Relaxed surfaces of AlGeFe6 (R-3m)

Miller indices refer to the conventional cell with roughly a = 4.1 Å, c = 20.1 Å. A slab's termination, or an adsorbate's site, needn't be the most stable one. Unless it was free, the lattice is the bulk crystal's, which may come from another functional.

A (0001) slab with C added as an adsorbate (8 Al, 1 C, 48 Fe and 8 Ge atoms, net moment 121 μB), relaxed in r2SCAN with the first 34 atoms held:
65
Lattice="4.0877 7.0801 0 -4.0877 7.0801 0 0 0 27.4125" pbc="T T F"
Ge 0 0.004 5.985
Ge 0 7.084 5.985
Fe -2.044 8.407 6.577
Fe 2.044 8.407 6.577
Fe 0 4.59 6.684
Fe 0 11.67 6.684
Fe -2.044 6.013 7.484
Fe 2.044 6.013 7.484
Fe 0 2.235 7.611
Fe 0 9.315 7.611
Fe -2.044 3.576 7.978
Fe 2.044 3.576 7.978
Fe 0 7.025 8.406
Fe 0 14.105 8.406
Al -2.044 8.305 9.121
Al 2.044 8.305 9.121
Al 0 4.644 9.185
Al 0 11.724 9.185
Fe 0 2.322 10.035
Fe -2.044 5.903 9.955
Fe 2.044 5.903 9.955
Fe 0 9.402 10.035
Fe -2.044 3.54 10.748
Fe 2.044 3.54 10.748
Fe 0 7.062 10.82
Fe 0 14.142 10.82
Fe -2.044 8.275 11.613
Fe 2.044 8.275 11.613
Fe 0 4.697 11.68
Fe 0 11.777 11.68
Ge -2.044 5.93 12.414
Ge 2.044 5.93 12.414
Ge 0 2.33 12.499
Ge 0 9.41 12.499
Fe -2.035 3.561 13.226
Fe 2.048 3.564 13.244
Fe 0.002 7.068 13.298
Fe 0.002 14.144 13.294
Fe -2.042 8.273 14.085
Fe 2.047 8.269 14.094
Fe 0.012 4.729 14.17
Fe 0.007 11.801 14.161
Fe 0.007 2.363 14.946
Fe -2.035 5.931 14.886
Fe 2.063 5.93 14.907
Fe -0.007 9.432 14.953
Al -2.047 3.591 15.711
Al 2.044 3.612 15.751
Al 0.017 7.036 15.801
Al -4.064 7.057 15.778
Fe -2.029 8.325 16.495
Fe 2.052 8.313 16.512
Fe -0.032 4.674 16.913
Fe 0.032 11.781 16.892
Fe -2.027 6.057 17.29
Fe 2.167 6.068 17.331
Fe 0.001 2.262 17.391
Fe 0.015 9.347 17.426
Fe -2.115 3.683 18.21
Fe 2.03 3.683 18.267
Fe -4.025 7.025 18.34
C 0.92 5.195 18.438
Fe 0.105 6.924 18.381
Ge -1.959 8.283 18.922
Ge 2.076 8.346 18.937

A (0001) slab with O added as an adsorbate (8 Al, 48 Fe, 8 Ge and 1 O atoms, net moment 122.9 μB), relaxed in r2SCAN with the first 34 atoms held:
65
Lattice="4.0877 7.0801 0 -4.0877 7.0801 0 0 0 27.4125" pbc="T T F"
Ge 0 0.004 5.985
Ge 0 7.084 5.985
Fe -2.044 8.407 6.577
Fe 2.044 8.407 6.577
Fe 0 4.59 6.684
Fe 0 11.67 6.684
Fe -2.044 6.013 7.484
Fe 2.044 6.013 7.484
Fe 0 2.235 7.611
Fe 0 9.315 7.611
Fe -2.044 3.576 7.978
Fe 2.044 3.576 7.978
Fe 0 7.025 8.406
Fe 0 14.105 8.406
Al -2.044 8.305 9.121
Al 2.044 8.305 9.121
Al 0 4.644 9.185
Al 0 11.724 9.185
Fe 0 2.322 10.035
Fe -2.044 5.903 9.955
Fe 2.044 5.903 9.955
Fe 0 9.402 10.035
Fe -2.044 3.54 10.748
Fe 2.044 3.54 10.748
Fe 0 7.062 10.82
Fe 0 14.142 10.82
Fe -2.044 8.275 11.613
Fe 2.044 8.275 11.613
Fe 0 4.697 11.68
Fe 0 11.777 11.68
Ge -2.044 5.93 12.414
Ge 2.044 5.93 12.414
Ge 0 2.33 12.499
Ge 0 9.41 12.499
Fe -2.041 3.563 13.225
Fe 2.046 3.564 13.239
Fe 0.002 7.069 13.302
Fe 0.004 14.145 13.297
Fe -2.041 8.275 14.09
Fe 2.049 8.276 14.091
Fe 0.007 4.727 14.175
Fe 0.005 11.802 14.163
Fe 0.006 2.357 14.944
Fe -2.041 5.935 14.884
Fe 2.057 5.938 14.896
Fe 0.001 9.436 14.951
Al -2.031 3.6 15.717
Al 2.043 3.609 15.734
Al 0.003 7.04 15.797
Al 0.008 14.127 15.787
Fe -2.04 8.324 16.509
Fe 2.036 8.305 16.505
Fe 0.023 11.764 16.889
Fe -0.038 4.666 16.976
Fe -2.053 6.052 17.28
Fe 2.155 6.056 17.336
Fe -0.015 2.235 17.38
Fe -0.011 9.336 17.43
Fe -2.129 3.689 18.216
Fe 1.969 3.634 18.258
Fe -4.031 7.016 18.344
Fe 0.047 6.929 18.375
O 0.96 5.207 18.629
Ge -1.968 8.264 18.945
Ge 2.083 8.36 18.928

A (0001) slab (8 Al, 48 Fe and 8 Ge atoms, net moment 122.5 μB), relaxed in r2SCAN with the first 34 atoms held:
64
Lattice="4.0877 7.0801 0 -4.0877 7.0801 0 0 0 27.4125" pbc="T T F"
Ge 0 0.004 5.985
Ge 0 7.084 5.985
Fe -2.044 8.407 6.577
Fe 2.044 8.407 6.577
Fe 0 4.59 6.684
Fe 0 11.67 6.684
Fe -2.044 6.013 7.484
Fe 2.044 6.013 7.484
Fe 0 2.235 7.611
Fe 0 9.315 7.611
Fe -2.044 3.576 7.978
Fe 2.044 3.576 7.978
Fe 0 7.025 8.406
Fe 0 14.105 8.406
Al -2.044 8.305 9.121
Al 2.044 8.305 9.121
Al 0 4.644 9.185
Al 0 11.724 9.185
Fe 0 2.322 10.035
Fe -2.044 5.903 9.955
Fe 2.044 5.903 9.955
Fe 0 9.402 10.035
Fe -2.044 3.54 10.748
Fe 2.044 3.54 10.748
Fe 0 7.062 10.82
Fe 0 14.142 10.82
Fe -2.044 8.275 11.613
Fe 2.044 8.275 11.613
Fe 0 4.697 11.68
Fe 0 11.777 11.68
Ge -2.044 5.93 12.414
Ge 2.044 5.93 12.414
Ge 0 2.33 12.499
Ge 0 9.41 12.499
Fe -2.045 3.567 13.233
Fe 2.043 3.567 13.232
Fe -0.001 7.069 13.297
Fe -0.001 14.148 13.296
Fe -2.046 8.285 14.092
Fe 2.042 8.284 14.092
Fe -0.002 4.728 14.165
Fe -0.002 11.808 14.165
Fe -2.047 5.946 14.877
Fe 2.042 5.946 14.878
Fe -0.003 2.364 14.954
Fe -0.003 9.445 14.957
Al -2.045 3.625 15.725
Al 2.038 3.624 15.724
Al -0.002 7.044 15.789
Al -0.003 14.128 15.788
Fe -2.044 8.325 16.505
Fe 2.038 8.326 16.505
Fe -0.003 4.692 16.939
Fe -0.003 11.774 16.927
Fe -2.049 6.035 17.3
Fe 2.042 6.036 17.3
Fe -0.005 2.252 17.424
Fe -0.005 9.341 17.432
Fe -2.035 3.678 18.226
Fe 2.018 3.679 18.226
Fe -0.006 6.938 18.332
Fe -0.005 14.023 18.334
Ge -2.048 8.266 18.928
Ge 2.036 8.266 18.928
